Relaxed structures: TiGe2 on Ga2AsSb(110)

The contact is strained to fit the semiconductor's face, in one or more orientations, and the learned potential PET-MAD chose the terminations. DFT then relaxed each cell, with the semiconductor's middle held.

A periodic cell with two interfaces (As14Ga28Ge24Sb15Ti16), relaxed in r2SCAN:
97
Lattice="0 5.9053 0 -8.3514 0 0 -2.8545 2.7476 42.9167" pbc="T T T"
Sb -6.264 1.476 1.044
Sb -2.088 1.476 1.044
Ga -8.351 5.803 1.044
Ga -4.176 5.803 1.044
Ga -6.264 3.055 3.132
Ga -2.088 3.055 3.132
As -8.351 4.429 3.132
As -4.176 4.429 3.132
Sb -6.264 1.476 5.22
Sb -2.088 1.476 5.22
Ga -8.351 5.803 5.22
Ga -4.176 5.803 5.22
As -8.353 4.404 7.25
Ga -6.249 3.041 7.336
Ga -2.099 3.037 7.341
As -4.17 4.428 7.312
Ga -8.349 5.804 9.276
Sb -6.254 1.469 9.442
Ga -4.172 5.804 9.402
Sb -2.09 1.481 9.476
As -8.309 4.369 11.274
As -4.201 4.479 11.525
Ga -6.213 3.012 11.585
Ga -2.125 3.13 11.576
Ga -8.269 5.998 13.056
Sb -2.135 1.392 13.668
Ga -4.313 5.703 13.728
Sb -6.258 1.61 13.823
Sb -8.776 4.351 15.081
Ge -4.852 4.362 15.884
Ge -9.216 1.603 16.179
Ti -6.832 2.708 16.43
Ti -2.575 5.528 16.472
Ge -5.085 6.619 17.2
Ti -7.493 5.539 17.358
Ti -3.348 2.63 17.465
Ge -9.335 3.652 17.797
Ge -5.897 3.658 18.643
Ge -1.756 6.579 18.72
Ge -7.537 1.621 18.988
Ge -3.454 4.638 19.046
Ge -4.293 1.643 19.858
Ge -8.408 4.569 20.049
Ti -1.831 2.66 20.334
Ti -6.003 5.609 20.3
Ti -6.725 2.651 21.263
Ti -2.545 5.607 21.306
Ge -4.29 3.644 21.622
Ge -8.498 6.655 21.606
Ge -9.322 3.648 22.594
Ge -5.155 6.615 22.579
Ge -2.681 1.671 22.948
Ge -6.802 4.608 22.944
Ge -7.611 1.7 23.92
Ge -3.475 4.718 23.929
Ti -5.155 2.713 24.218
Ti -9.342 5.645 24.186
Ti -1.746 2.704 25.122
Ti -5.91 5.644 25.171
Ge -7.635 3.736 25.562
Ge -3.452 6.717 25.7
Ge -4.359 3.77 26.537
Ge -8.556 6.732 26.462
Ge -10.029 4.705 26.681
Ge -5.912 1.728 26.808
Ga -6.815 4.641 27.927
Ti -8.496 2.699 28.137
Ti -4.461 5.765 28.261
Ga -2.65 3.902 28.827
Ti -9.204 5.795 28.962
Ti -5.188 2.713 29.08
As -2.769 7.439 29.446
As -6.987 6.93 29.601
Sb -4.9 4.49 31.213
Sb -9.105 4.276 31.302
Ga -6.96 2.72 31.499
Ga -2.886 2.729 31.67
Ga -9.079 5.817 33.448
Ga -4.962 5.848 33.508
As -7.017 7.235 33.554
As -2.849 7.155 33.608
Ga -7.034 2.666 35.646
Ga -2.843 2.664 35.643
Sb -4.942 4.227 35.578
Sb -9.111 4.251 35.576
Ga -9.118 5.803 37.697
Ga -4.942 5.803 37.697
As -7.03 7.177 37.697
As -2.855 7.177 37.697
Ga -7.03 2.645 39.785
Ga -2.855 2.645 39.785
Sb -9.118 4.224 39.785
Sb -4.942 4.224 39.785
Ga -9.118 5.803 41.873
Ga -4.942 5.803 41.873
As -7.03 7.177 41.873
As -2.855 7.177 41.873

A periodic cell with two interfaces (As17Ga36Ge39Sb16Ti25), relaxed in r2SCAN:
133
Lattice="0 5.9053 0 -12.5271 0 0 -1.3052 -2.8829 36.9128" pbc="T T T"
Sb -10.439 1.476 1.044
Sb -6.264 1.476 1.044
Sb -2.088 1.476 1.044
Ga -12.527 5.803 1.044
Ga -8.351 5.803 1.044
Ga -4.176 5.803 1.044
Ga -10.439 3.055 3.132
Ga -6.264 3.055 3.132
Ga -2.088 3.055 3.132
As -12.527 4.429 3.132
As -8.351 4.429 3.132
As -4.176 4.429 3.132
Ga -12.527 -0.103 5.22
Ga -8.351 -0.103 5.22
Ga -4.176 -0.103 5.22
Sb -10.439 1.476 5.22
Sb -6.264 1.476 5.22
Sb -2.088 1.476 5.22
As -12.567 4.358 7.221
Ga -10.435 3.06 7.333
Ga -6.202 3.062 7.31
Ga -2.173 3.056 7.302
As -8.321 4.39 7.256
As -4.187 4.5 7.393
Ga -12.563 -0.152 9.209
Ga -8.226 -0.104 9.267
Sb -10.437 1.38 9.372
Sb -2.159 1.419 9.374
Sb -6.171 1.53 9.43
Ga -4.199 -0.641 9.864
As -12.45 4.307 11.221
Ga -2.239 3.567 11.302
Ti -4.132 1.674 11.369
As -8.328 4.538 11.41
Ti -12.755 1.489 11.725
Ga -6.4 2.93 11.88
Ga -10.199 1.884 11.968
Ti -4.279 4.556 12.544
Ge -2.335 0.392 12.566
Ge -7.984 0.981 12.623
Ti -10.499 4.551 12.752
Ge -5.366 0.658 13.682
Ge -3.043 2.631 13.733
Ti -1.032 4.567 13.84
Ti -7.338 4.637 13.94
Ge -11.576 0.651 13.963
Ge -9.308 2.798 14.19
Ge -3.227 -0.333 15.037
Ge -5.285 3.491 14.992
Ge -9.408 -0.263 15.118
Ti -1.131 1.59 15.121
Ge -11.621 3.477 15.074
Ti -7.322 1.611 15.208
Ge -12.538 -0.369 16.384
Ge -6.243 -0.38 16.363
Ti -10.456 1.635 16.447
Ti -4.217 1.617 16.434
Ge -2.167 3.591 16.363
Ge -8.35 3.639 16.526
Ti -4.223 -1.347 17.648
Ge -2.141 0.597 17.611
Ti -10.495 -1.347 17.672
Ge -8.374 0.628 17.708
Ge -12.568 2.599 17.665
Ge -6.262 2.633 17.682
Ti -1.086 -1.346 18.942
Ge -11.528 0.609 18.933
Ge -5.304 0.603 18.947
Ge -3.159 2.604 18.926
Ti -7.331 -1.324 19.014
Ge -9.392 2.621 18.984
Ti -1.079 1.614 20.143
Ge -3.179 -0.342 20.16
Ti -7.344 1.605 20.221
Ge -11.526 3.538 20.191
Ge -5.285 3.559 20.232
Ge -9.404 -0.343 20.252
Ge -12.499 -0.337 21.427
Ge -2.138 3.579 21.413
Ti -10.433 1.611 21.541
Ti -4.277 1.596 21.501
Ge -8.375 3.554 21.537
Ge -6.29 -0.327 21.556
Ge -2.111 0.637 22.574
Ge -12.527 2.618 22.703
Ti -10.494 -1.379 22.779
Ti -4.152 -1.268 22.752
Ge -8.428 0.465 22.9
Ge -6.232 2.66 22.878
Ge -3.161 2.571 23.83
Ti -1.213 -1.354 23.904
Ge -11.724 0.532 23.953
Ge -9.353 2.578 24.022
Ge -5.336 0.545 24.138
Ti -7.322 -1.394 24.281
Ge -3.023 -0.022 25.15
Ti -1.024 1.786 25.123
Ti -9.628 0.214 25.441
Ti -7.271 1.694 25.445
Sb -11.579 3.859 25.548
Ga -5.234 3.419 25.695
Ga -2.741 3.561 26.194
Ga -8.948 3.64 26.39
Ga -7.066 -0.535 26.94
Ga -11.698 0.291 27.242
Ga -3.455 0.253 27.584
As -9.136 1.482 27.616
As -5.54 1.58 27.551
As -1.351 1.588 27.704
Sb -11.685 -1.305 29.476
Sb -7.517 -1.342 29.485
Sb -3.434 -1.445 29.606
Ga -9.596 2.953 29.637
Ga -5.549 2.885 29.65
Ga -1.235 3.021 29.696
Ga -11.745 0.172 31.693
Ga -7.569 0.172 31.693
Ga -3.393 0.172 31.693
As -9.657 1.546 31.693
As -5.481 1.546 31.693
As -1.305 1.546 31.693
Sb -11.745 -1.407 33.781
Sb -7.569 -1.407 33.781
Sb -3.393 -1.407 33.781
Ga -9.657 2.92 33.781
Ga -5.481 2.92 33.781
Ga -1.305 2.92 33.781
Ga -11.745 0.172 35.869
Ga -7.569 0.172 35.869
Ga -3.393 0.172 35.869
As -9.657 1.546 35.869
As -5.481 1.546 35.869
As -1.305 1.546 35.869

A periodic cell with two interfaces (As23Ga49Ge54Sb24Ti33), relaxed in r2SCAN:
183
Lattice="8.3514 5.9053 0 -8.3514 5.9053 0 -2.2719 2.2717 39.2013" pbc="T T T"
Ga -4.176 5.803 1.044
Ga 0 5.803 1.044
Ga 4.176 5.803 1.044
Sb -6.264 7.381 1.044
Sb -2.088 7.381 1.044
Sb 2.088 7.381 1.044
Sb 6.264 7.381 1.044
Ga 0 11.708 1.044
Ga -2.088 3.055 3.132
Ga 2.088 3.055 3.132
As -4.176 4.429 3.132
As 0 4.429 3.132
As 4.176 4.429 3.132
Ga -2.088 8.96 3.132
Ga 2.088 8.96 3.132
As 0 10.334 3.132
Ga -4.176 5.803 5.22
Ga 0 5.803 5.22
Ga 4.176 5.803 5.22
Sb -6.264 7.381 5.22
Sb -2.088 7.381 5.22
Sb 2.088 7.381 5.22
Sb 6.264 7.381 5.22
Ga 0 11.708 5.22
As -4.182 4.367 7.191
As 0 10.295 7.237
Ga -2.01 3.087 7.279
As 4.168 4.423 7.294
As 0.03 4.458 7.313
Ga 2.077 8.925 7.319
Ga -2.115 8.937 7.358
Ga 2.071 2.999 7.474
Ga -4.306 5.754 9.202
Ga 4.232 6.049 9.156
Ga 0.011 11.742 9.173
Sb 1.954 7.314 9.394
Sb -2.034 1.722 9.515
Sb -2.172 7.348 9.46
Ga -0.1 5.594 9.577
Sb -6.242 7.479 9.86
As -3.694 4.001 10.823
Ga -0.062 3.763 11.429
As 4.397 5.002 11.361
Ga 2.251 8.983 11.39
As 0.106 10.33 11.355
Ti -0.186 1.075 11.628
Ga -3.584 8.465 11.601
Ga -0.981 8.172 12.026
Ge 2.215 4.431 12.516
Ge -4.449 5.754 12.645
Ge 5.859 7.276 12.566
Ti -6.021 7.726 12.91
Ti 0.212 6.044 12.983
Ti -1.969 10.62 12.995
Ti -4.065 3.26 13.175
Ti 3.736 6.224 13.832
Ge 1.862 8.047 13.845
Ti 1.6 10.693 13.761
Ti -0.614 3.25 13.987
Ge -2.256 5.185 13.984
Ti -2.713 7.671 14.051
Ge -8.491 6.66 14.202
Ge -4.362 9.629 14.283
Ge -0.764 9.557 14.97
Ge 1.143 5.205 15.207
Ge -5.124 6.704 15.196
Ge 5.313 8.156 15.282
Ge 1.525 2.708 15.491
Ge 5.757 5.651 15.506
Ge -0.605 7.104 15.526
Ge -4.875 4.165 15.578
Ge -1.387 4.289 16.45
Ge 2.787 7.232 16.443
Ge -7.63 5.71 16.502
Ge -3.444 8.72 16.544
Ti -0.938 1.767 16.759
Ti 3.177 4.724 16.82
Ti -3.084 6.198 16.791
Ti 1.078 9.123 16.812
Ti -3.822 3.321 17.827
Ti 0.39 6.292 17.799
Ti -5.907 7.748 17.802
Ti -1.717 10.704 17.816
Ge 0.725 3.774 18.096
Ge -5.52 5.249 18.137
Ge 4.89 6.708 18.094
Ge -1.344 8.206 18.113
Ge -2.131 5.315 19.073
Ge -8.405 6.788 19.075
Ge 2.045 8.254 19.089
Ge -4.221 9.733 19.09
Ge -1.773 2.796 19.421
Ge 2.43 5.744 19.399
Ge -3.85 7.225 19.426
Ge 0.34 10.177 19.427
Ge -6.691 8.751 20.35
Ge -4.606 4.322 20.409
Ge -0.437 7.287 20.381
Ge -2.536 11.72 20.396
Ti -0.092 4.765 20.674
Ti -6.358 6.232 20.69
Ti 4.096 7.719 20.72
Ti -2.179 9.211 20.681
Ti -0.796 1.901 21.691
Ti 3.375 4.853 21.688
Ti -2.917 6.319 21.703
Ti 1.274 9.28 21.719
Ge -2.521 3.787 22.027
Ge 1.691 6.769 22.011
Ge -0.463 11.191 22.023
Ge -4.604 8.241 22.066
Ge 0.916 3.885 22.896
Ge -1.267 8.308 22.944
Ge -5.361 5.357 22.977
Ge 5.073 6.888 23.017
Ge -0.832 5.795 23.197
Ge -7.056 7.24 23.2
Ge -2.972 10.257 23.322
Ge 3.267 8.787 23.407
Ge 0.456 10.24 24.312
Ge 2.554 5.86 24.399
Ge -1.668 2.895 24.493
Ti -3.239 4.891 24.479
Ge -3.783 7.332 24.539
Ti 0.766 7.704 24.469
Ti -5.408 9.28 24.515
Ti -1.266 12.167 24.727
Ti 0.182 4.942 25.406
Ti -6.287 6.216 25.517
Ti -2.068 9.317 25.532
Ti 4.264 7.999 25.604
Ge -7.722 8.301 25.577
Ge -1.511 6.795 25.843
Ge -3.716 11.427 25.888
Ga 1.803 9.323 26.367
Ga 1.704 6.696 26.965
Sb -4.313 4.626 27.058
Sb -0.303 10.715 27.282
Ga 5.927 8.012 27.676
Sb -4.39 9.529 27.659
Ga -6.542 7.744 27.819
Sb -0.254 3.718 27.908
Ga -2.052 8.194 27.925
As 1.918 6.751 29.626
Ga -4.288 5.367 29.676
Ga -4.39 11.242 29.767
Ga -0.254 11.357 29.836
Ga -0.082 5.37 29.926
As -2.173 6.755 29.899
As -2.364 12.668 29.877
As -6.41 6.659 30
Sb -4.355 3.787 31.813
Ga 1.923 8.063 31.82
Sb -0.17 9.66 31.846
Ga -2.317 2.186 31.94
Sb -0.195 3.722 31.937
Sb -4.366 9.678 31.877
Ga -6.427 8.105 31.973
Ga -2.272 8.125 31.961
Ga -4.36 5.327 33.982
Ga -0.184 5.327 33.982
As -6.448 6.701 33.982
As -2.272 6.701 33.982
As 1.904 6.701 33.982
Ga -4.36 11.232 33.982
Ga -0.184 11.232 33.982
As -2.272 12.606 33.982
Sb -4.36 3.748 36.069
Sb -0.184 3.748 36.069
Ga -6.448 8.074 36.069
Ga -2.272 8.074 36.069
Ga 1.904 8.074 36.069
Ga 6.08 8.074 36.069
Sb -4.36 9.653 36.069
Sb -0.184 9.653 36.069
Ga -4.36 5.327 38.157
Ga -0.184 5.327 38.157
As -6.448 6.701 38.157
As -2.272 6.701 38.157
As 1.904 6.701 38.157
Ga -4.36 11.232 38.157
Ga -0.184 11.232 38.157
As -2.272 12.606 38.157

A periodic cell with two interfaces (As24Ga52Ge56Sb28Ti32), relaxed in r2SCAN:
192
Lattice="8.3514 5.9053 0 -8.3514 5.9053 0 -0.3197 0.9413 41.8031" pbc="T T T"
Ga -4.176 5.803 1.044
Ga 0 5.803 1.044
Ga 4.176 5.803 1.044
Sb -6.264 7.381 1.044
Sb -2.088 7.381 1.044
Sb 2.088 7.381 1.044
Sb 6.264 7.381 1.044
Ga 0 11.708 1.044
Ga -2.088 3.055 3.132
Ga 2.088 3.055 3.132
As -4.176 4.429 3.132
As 0 4.429 3.132
As 4.176 4.429 3.132
Ga -2.088 8.96 3.132
Ga 2.088 8.96 3.132
As 0 10.334 3.132
Ga -4.176 5.803 5.22
Ga 0 5.803 5.22
Ga 4.176 5.803 5.22
Sb -6.264 7.381 5.22
Sb -2.088 7.381 5.22
Sb 2.088 7.381 5.22
Sb 6.264 7.381 5.22
Ga 0 11.708 5.22
Ga 2.084 3.079 7.301
As -4.154 4.397 7.268
As -0.011 4.431 7.314
As 4.185 4.44 7.295
Ga -2.095 8.963 7.29
Ga 2.091 8.965 7.328
As -0.015 10.33 7.274
Ga -2.076 2.999 7.397
Ga -4.165 5.78 9.311
Sb -6.254 7.324 9.322
Ga -0.04 11.745 9.307
Ga 4.222 5.836 9.356
Ga 0.016 5.856 9.368
Sb -2.102 7.395 9.373
Sb 2.12 7.373 9.425
Sb 6.263 7.446 9.633
Ga 2.079 3.058 11.321
As 0.056 10.256 11.283
As 0.054 4.445 11.414
As 4.139 4.411 11.391
As -4.241 4.481 11.391
Ga 2.131 8.902 11.547
Ga -2.071 8.998 11.458
Ga -2.096 3.254 11.786
Ga 0.299 11.573 13.271
Sb -2.124 7.256 13.399
Ga 3.652 5.527 13.557
Ga -4.29 5.646 13.612
Sb -6.219 7.632 13.63
Ga 0.308 4.537 13.939
Sb 6.208 6.4 14.145
Sb 2.604 8.076 14.072
Ge -2.01 3.211 14.34
Ge -0.381 6.7 15.348
Ge 1.634 10.766 15.337
Ge 3.813 3.614 15.395
Ti 0.067 1.11 15.651
Ti 2.024 5.619 15.727
Ti -4.236 3.984 15.757
Ti -2.165 8.578 15.845
Ti -5.138 6.921 16.412
Ti -0.851 4.059 16.609
Ti 5.412 5.439 16.7
Ge -2.605 6.038 16.704
Ti 1.22 8.387 16.697
Ge 1.609 3.106 16.758
Ge 3.777 7.473 16.822
Ge -0.458 10.414 16.797
Ge -1.335 1.556 17.785
Ge -5.49 4.496 17.946
Ge 0.756 5.986 17.955
Ge -3.445 8.927 18.009
Ge -2.961 3.51 18.155
Ge 3.244 5.015 18.222
Ge -7.148 6.482 18.169
Ge -0.906 7.942 18.268
Ge 0.377 3.443 19.126
Ge -3.783 6.415 19.145
Ge 2.501 7.886 19.122
Ge -1.671 10.852 19.161
Ti -1.331 5.47 19.471
Ti 4.986 6.953 19.473
Ti -5.503 8.446 19.511
Ti 0.781 9.922 19.494
Ti -0.042 0.977 20.461
Ti -4.198 3.926 20.477
Ti 2.035 5.412 20.513
Ti -2.131 8.375 20.527
Ge -1.699 2.995 20.764
Ge 4.544 4.489 20.791
Ge -5.89 5.963 20.787
Ge 0.376 7.432 20.794
Ge 1.597 2.977 21.772
Ge -2.583 5.928 21.754
Ge 3.713 7.401 21.753
Ge -0.455 10.358 21.79
Ge -0.084 4.923 22.048
Ge 2.034 9.344 22.037
Ge 6.216 6.4 22.076
Ge -4.255 7.885 22.083
Ge -2.974 3.421 23.031
Ge -0.913 7.82 23.038
Ge 3.27 4.908 23.052
Ge -7.18 6.373 23.059
Ti -0.499 2.492 23.343
Ti -4.686 5.422 23.336
Ti 1.579 6.902 23.319
Ti -2.588 9.858 23.333
Ti -1.318 5.349 24.344
Ti 0.774 9.775 24.308
Ti 4.949 6.851 24.366
Ti -5.489 8.324 24.378
Ge 3.245 8.844 24.596
Ge 1.149 4.437 24.656
Ge -3.026 7.361 24.711
Ge -0.939 11.827 24.717
Ge -1.765 2.903 25.64
Ge 4.517 4.374 25.574
Ge -5.945 5.87 25.61
Ge 0.363 7.313 25.617
Ge -1.309 9.29 25.817
Ge 0.757 1.912 25.927
Ge -3.417 4.874 25.875
Ge 2.886 6.355 25.977
Ge 2.002 9.277 26.848
Ge -0.092 4.847 26.979
Ti 2.412 3.824 27.121
Ge -4.217 7.755 27.102
Ge 6.151 6.336 27.152
Ti 0.268 11.307 27.225
Ti -1.69 6.88 27.333
Ti 4.487 8.354 27.256
Ti -2.511 9.713 27.995
Ti -0.56 2.402 28.109
Ti -4.815 5.2 28.052
Ti 1.635 6.706 28.225
Ge -0.007 8.833 28.366
Ge 3.989 5.499 28.517
Ge -2.397 4.455 28.554
Ge -6.432 7.192 28.57
Sb 1.307 3.81 29.719
Ga -0.433 11.904 29.811
Sb 2.329 9.087 29.926
Ga -0.437 6.38 30.081
Ga -4.302 6.285 30.344
Sb -2.513 8.248 30.309
Sb -2.246 2.294 30.371
Ga 3.769 6.88 30.515
As -0.298 11.296 32.298
Ga 1.752 4.098 32.354
Ga -2.369 9.916 32.368
Ga 1.776 9.9 32.401
Ga -2.347 3.994 32.456
As -0.34 5.446 32.463
As 3.866 5.409 32.495
As -4.47 5.324 32.587
Sb 1.765 2.427 34.406
Ga -0.31 0.823 34.463
Sb -2.396 2.388 34.517
Ga -0.355 6.777 34.543
Sb 1.751 8.313 34.479
Sb -2.414 8.37 34.49
Ga -4.481 6.785 34.554
Ga 3.851 6.76 34.552
Ga -2.408 3.996 36.584
Ga 1.768 3.996 36.584
As -4.495 5.37 36.584
As -0.32 5.37 36.584
As 3.856 5.37 36.584
Ga -2.408 9.902 36.584
Ga 1.768 9.902 36.584
As -0.32 11.276 36.584
Sb -2.408 2.417 38.671
Sb 1.768 2.417 38.671
Ga -4.495 6.744 38.671
Ga -0.32 6.744 38.671
Ga 3.856 6.744 38.671
Sb -2.408 8.323 38.671
Sb 1.768 8.323 38.671
Ga -0.32 12.649 38.671
Ga -2.408 3.996 40.759
Ga 1.768 3.996 40.759
As -4.495 5.37 40.759
As -0.32 5.37 40.759
As 3.856 5.37 40.759
Ga -2.408 9.902 40.759
Ga 1.768 9.902 40.759
As -0.32 11.276 40.759
